Relaxed structures: R-3c Al2O3(01-12) on I4/mmm Sr2TiO4(110)

3 cells of Al2O3(01-12) on 2 of Sr2TiO4(110), with [20-2-1] along [1-1-1]; the film is strained by −1.3% and −4.0% in the plane and +2.5% along its normal. The learned potential PET-MAD placed the film on the substrate, for up to three pairs of terminations. DFT then relaxed up to 6 Å on each side of the interface, with the rest of the substrate held and the rest of the film rigid, and the same atoms of each slab alone.

The interface (60 Al, 146 O, 28 Sr and 14 Ti atoms), relaxed in r2SCAN+rVV10:
248
Lattice="2.7445 6.2893 0 -8.2335 6.2893 0 0 0 50.4" pbc="T T F"
O -4.446 6.289 7.018
O 1.043 6.289 7.018
O 0.152 1.892 8.076
O -2.594 4.396 8.076
Ti -3.015 6.289 8.073
Ti 2.474 6.289 8.073
O -2.592 8.182 8.076
O -5.338 10.685 8.076
Sr -5.554 4.387 8.151
Sr -0.065 4.387 8.151
Sr -5.555 8.192 8.15
Sr -0.066 8.192 8.15
O -6.686 6.289 9.368
O -1.197 6.289 9.368
O -3.971 6.289 9.623
O 1.518 6.289 9.623
O -5.461 4.288 10.831
O 0.028 4.288 10.831
Ti -5.527 6.29 10.819
Ti -0.038 6.29 10.819
O -5.457 8.29 10.829
O 0.032 8.29 10.829
Sr 0.007 1.816 10.874
Sr -2.735 4.473 10.873
Sr -2.738 8.106 10.874
Sr -5.479 10.762 10.873
O -6.875 6.29 12.181
O -1.386 6.29 12.181
O -4.132 6.289 12.268
O 1.357 6.289 12.268
Ti 0 0 13.591
O 0 1.99 13.591
O -2.744 4.3 13.591
Sr -5.489 4.458 13.591
Sr 0 4.458 13.591
Ti -2.744 6.289 13.591
Sr -5.489 8.12 13.591
Sr 0 8.12 13.591
O -2.744 8.279 13.591
O -5.489 10.589 13.591
O -6.861 6.289 14.963
O -4.117 6.289 14.963
O -1.372 6.289 14.963
O 1.372 6.289 14.963
Sr 0 1.831 16.335
O -5.489 4.3 16.335
O 0 4.3 16.335
Sr -2.744 4.458 16.335
Ti -5.489 6.289 16.335
Ti 0 6.289 16.335
Sr -2.744 8.12 16.335
O -5.489 8.279 16.335
O 0 8.279 16.335
Sr -5.489 10.748 16.335
O -6.861 6.289 17.708
O -4.117 6.289 17.708
O -1.372 6.289 17.708
O 1.372 6.289 17.708
Ti 0 0 19.08
O 0 1.99 19.08
O -2.744 4.3 19.08
Sr -5.489 4.458 19.08
Sr 0 4.458 19.08
Ti -2.744 6.289 19.08
Sr -5.489 8.12 19.08
Sr 0 8.12 19.08
O -2.744 8.279 19.08
O -5.489 10.589 19.08
O -4.124 6.279 20.41
O -6.83 6.264 20.451
O -1.359 6.306 20.459
O 1.4 6.316 20.471
Sr -2.647 4.466 21.707
Sr -2.894 8.038 21.657
Sr -5.622 10.794 21.716
O -5.402 4.175 21.799
O 0.027 8.317 21.762
Sr 0.063 1.814 21.904
O 0.041 4.367 21.887
Ti -5.547 6.094 21.882
Ti -0.05 6.427 21.921
O -5.483 8.297 22.006
O -4.015 6.239 23.111
O -6.81 6.015 23.161
O -1.395 6.496 23.235
O 1.432 6.347 23.303
O -2.328 4.248 24.206
Sr -0.967 8.671 24.412
O 0.218 2.182 24.537
Sr -0.015 4.652 24.537
Ti -3.061 5.853 24.616
Sr -5.681 7.529 24.743
Sr -3.678 10.344 24.778
Ti -0.72 0.715 25.002
O -3.03 7.652 25.306
O -4.692 5.412 25.469
O 0.22 7.173 25.489
O -5.21 11.818 25.564
O -4.574 9.176 26.829
O -2.55 4.998 26.9
O -1.855 9.45 26.895
O -6.424 7.377 27.046
O -0.755 0.825 27.097
O 0.049 5.138 27.054
Al -3.096 8.104 27.102
Al -4.372 4.914 27.207
Al -7.649 5.978 27.329
Al 0.155 6.951 27.284
Al -1.273 3.971 27.558
Al -6.236 9.058 27.571
O -1.542 7.24 27.943
O -2.223 2.496 28.01
O -6.105 5.114 27.964
O -4.032 6.693 27.956
O 0.28 3.023 28.103
O -5.852 10.837 28.116
Al -1.162 8.976 28.722
Al -0.674 1.614 28.817
Al 0.73 4.805 28.838
Al -2.526 5.92 28.772
Al -5.676 6.827 28.785
Al -4.276 10.066 28.836
O -3.788 4.481 29.118
O -2.982 8.899 29.149
O -1.176 4.747 29.224
O 0.764 6.568 29.19
O -7.544 6.769 29.207
O -5.573 8.622 29.218
O -1.01 2.259 30.529
O 0.932 4.106 30.536
O -5.467 6.187 30.511
O -2.847 6.461 30.507
O -0.909 8.31 30.491
O -4.655 10.638 30.544
Al -0.933 4.033 30.901
Al -4.113 5.054 30.851
Al -7.329 6.131 30.894
Al 0.433 7.176 30.885
Al -2.756 8.238 30.861
Al -5.947 9.258 30.904
O -2.587 4.239 31.63
O -0.512 5.782 31.637
O 1.989 6.335 31.636
O -6.909 7.875 31.636
O -4.407 8.428 31.64
O -2.337 9.973 31.623
Al -0.333 1.789 32.377
Al -3.542 2.855 32.376
Al 1.032 4.951 32.376
Al -2.163 5.981 32.377
Al -5.372 7.048 32.376
Al -3.993 10.174 32.377
O -2.195 1.711 32.727
O -0.259 3.568 32.723
O -6.663 5.664 32.723
O -4.025 5.904 32.727
O -2.089 7.761 32.723
O -5.854 10.097 32.727
O -0.124 1.114 34.09
O -3.891 3.451 34.092
O -1.953 5.307 34.09
O 0.683 5.548 34.092
O -5.721 7.644 34.092
O -3.783 9.499 34.09
Al -0.605 4.164 34.438
Al -3.815 5.23 34.439
Al -7.009 6.261 34.438
Al 0.759 7.326 34.439
Al -2.434 8.357 34.438
Al -5.645 9.422 34.439
O -1.567 2.78 35.185
O 0.936 3.335 35.188
O -5.468 5.431 35.188
O -3.396 6.973 35.185
O -0.894 7.528 35.188
O -5.226 11.166 35.185
Al -0.025 1.951 35.934
Al -3.22 2.981 35.936
Al 1.354 5.078 35.936
Al -1.855 6.144 35.934
Al -5.05 7.174 35.936
Al -3.685 10.337 35.934
O -3.146 4.761 36.281
O -0.508 5 36.285
O 1.428 6.857 36.281
O -6.912 7.097 36.285
O -4.976 8.953 36.281
O -2.337 9.193 36.285
O -3.01 2.306 37.648
O 1.564 4.403 37.648
O -4.84 6.499 37.648
O -0.374 2.547 37.65
O -2.204 6.74 37.65
O -4.034 10.933 37.65
Al -0.298 4.326 37.997
Al -3.491 5.357 37.997
Al -6.702 6.422 37.997
Al 1.083 7.453 37.997
Al -2.128 8.519 37.997
Al -5.321 9.55 37.997
O -0.121 0.335 38.746
O -4.454 3.973 38.743
O -1.951 4.527 38.746
O 0.121 6.069 38.743
O -6.283 8.166 38.743
O -3.781 8.72 38.746
Al 0.296 2.079 39.492
Al -2.913 3.142 39.491
Al 1.661 5.239 39.491
Al -1.534 6.272 39.492
Al -4.742 7.335 39.491
Al -3.363 10.465 39.492
O -1.563 2.007 39.862
O 0.376 3.855 39.859
O -6.028 5.951 39.859
O -3.393 6.2 39.862
O -1.454 8.047 39.859
O -5.222 10.393 39.862
O 0.529 1.411 41.175
O -3.239 3.754 41.177
O -1.3 5.603 41.175
O 1.336 5.85 41.177
O -5.068 7.947 41.177
O -3.13 9.796 41.175
Al -1.359 1.343 41.594
Al 0.036 4.443 41.599
Al -3.188 5.536 41.594
Al -6.368 6.539 41.599
Al -1.794 8.635 41.599
Al -5.018 9.729 41.594
O -0.925 3.071 42.391
O 1.569 3.631 42.38
O -4.835 5.727 42.38
O -2.755 7.264 42.391
O -0.261 7.823 42.38
O -4.584 11.457 42.391
Al 0.634 2.112 42.953
Al -2.657 3.382 42.955
Al 1.917 5.478 42.955
Al -1.195 6.305 42.953
Al -4.487 7.575 42.955
Al -3.025 10.498 42.953
O -0.614 0.881 43.361
O -2.444 5.073 43.361
O 0.192 5.337 43.385
O -6.212 7.433 43.385
O -4.274 9.266 43.361
O -1.638 9.53 43.385

The strained slab of R-3c Al2O3(01-12) alone (60 Al and 90 O atoms), relaxed in r2SCAN+rVV10:
150
Lattice="2.7445 6.2893 0 -8.2335 6.2893 0 0 0 30.24" pbc="T T F"
O -0.817 0.777 6.928
O -2.647 4.97 6.928
O -0.012 5.232 6.95
O -6.416 7.328 6.95
O -4.477 9.163 6.928
O -1.842 9.425 6.95
Al -1.263 3.997 7.352
Al -4.377 4.828 7.35
Al -7.666 6.094 7.352
Al 0.197 6.925 7.351
Al -3.092 8.19 7.352
Al -6.207 9.021 7.35
O -2.199 2.482 7.932
O 0.296 3.04 7.923
O -6.108 5.137 7.922
O -4.028 6.675 7.932
O -1.534 7.233 7.922
O -5.858 10.867 7.931
Al -0.666 1.666 8.707
Al 0.726 4.77 8.711
Al -2.496 5.859 8.707
Al -5.678 6.866 8.711
Al -1.104 8.963 8.711
Al -4.326 10.052 8.707
O -3.798 4.454 9.13
O -1.162 4.698 9.131
O 0.776 6.551 9.13
O -7.565 6.795 9.131
O -5.628 8.647 9.13
O -2.991 8.891 9.131
O -1.004 2.257 10.444
O 0.934 4.106 10.442
O -5.47 6.202 10.442
O -2.833 6.45 10.444
O -0.896 8.299 10.442
O -4.663 10.643 10.444
Al -0.925 4.032 10.818
Al -4.12 5.068 10.819
Al -7.329 6.129 10.818
Al 0.453 7.164 10.819
Al -2.755 8.225 10.818
Al -5.95 9.261 10.819
O -2.579 4.237 11.568
O -0.506 5.778 11.565
O 1.995 6.333 11.568
O -6.91 7.874 11.565
O -4.409 8.429 11.568
O -2.336 9.971 11.565
Al -0.33 1.787 12.305
Al -3.539 2.853 12.304
Al 1.035 4.95 12.304
Al -2.159 5.98 12.305
Al -5.369 7.046 12.304
Al -3.989 10.172 12.305
O -2.192 1.71 12.654
O -0.256 3.566 12.651
O -6.659 5.663 12.651
O -4.021 5.902 12.654
O -2.085 7.759 12.651
O -5.851 10.095 12.654
O -0.12 1.112 14.018
O -3.888 3.449 14.02
O -1.95 5.305 14.018
O 0.686 5.546 14.02
O -5.717 7.642 14.02
O -3.78 9.498 14.018
Al -0.601 4.162 14.366
Al -3.812 5.228 14.367
Al -7.005 6.259 14.366
Al 0.762 7.324 14.367
Al -2.431 8.355 14.366
Al -5.641 9.421 14.367
O -1.563 2.779 15.113
O 0.939 3.333 15.116
O -5.465 5.429 15.116
O -3.393 6.972 15.113
O -0.891 7.526 15.116
O -5.223 11.164 15.113
Al -0.022 1.949 15.862
Al -3.216 2.979 15.864
Al 1.358 5.076 15.864
Al -1.851 6.142 15.862
Al -5.046 7.172 15.864
Al -3.681 10.335 15.862
O -3.142 4.759 16.209
O -0.504 4.999 16.213
O 1.432 6.855 16.209
O -6.908 7.095 16.213
O -4.972 8.952 16.209
O -2.334 9.192 16.213
O -3.007 2.305 17.576
O -0.371 2.546 17.578
O 1.567 4.401 17.576
O -4.837 6.498 17.576
O -2.2 6.739 17.578
O -4.03 10.931 17.578
Al -0.295 4.324 17.925
Al -3.488 5.355 17.924
Al -6.699 6.421 17.925
Al 1.086 7.452 17.924
Al -2.124 8.517 17.925
Al -5.318 9.548 17.924
O -0.118 0.333 18.674
O -4.45 3.971 18.671
O -1.947 4.526 18.674
O 0.124 6.068 18.671
O -6.28 8.164 18.671
O -3.777 8.719 18.674
Al 0.299 2.078 19.42
Al -2.909 3.141 19.419
Al 1.665 5.237 19.419
Al -1.53 6.27 19.42
Al -4.739 7.333 19.419
Al -3.36 10.463 19.42
O -1.559 2.006 19.79
O 0.379 3.853 19.787
O -6.024 5.949 19.787
O -3.389 6.199 19.79
O -1.45 8.046 19.787
O -5.219 10.392 19.79
O 0.533 1.409 21.103
O -3.235 3.752 21.105
O -1.297 5.602 21.103
O 1.339 5.848 21.105
O -5.065 7.945 21.105
O -3.126 9.794 21.103
Al -1.355 1.341 21.522
Al 0.039 4.441 21.527
Al -3.185 5.534 21.522
Al -6.364 6.537 21.527
Al -1.79 8.634 21.527
Al -5.015 9.727 21.522
O -0.921 3.069 22.318
O 1.572 3.629 22.308
O -4.831 5.725 22.308
O -2.751 7.262 22.318
O -0.257 7.822 22.308
O -4.581 11.455 22.318
Al 0.638 2.11 22.881
Al -2.653 3.38 22.883
Al 1.921 5.476 22.883
Al -1.192 6.303 22.881
Al -4.483 7.573 22.883
Al -3.021 10.496 22.881
O -0.611 0.879 23.289
O -2.441 5.072 23.289
O 0.195 5.335 23.313
O -6.209 7.431 23.313
O -4.27 9.265 23.289
O -1.634 9.528 23.313
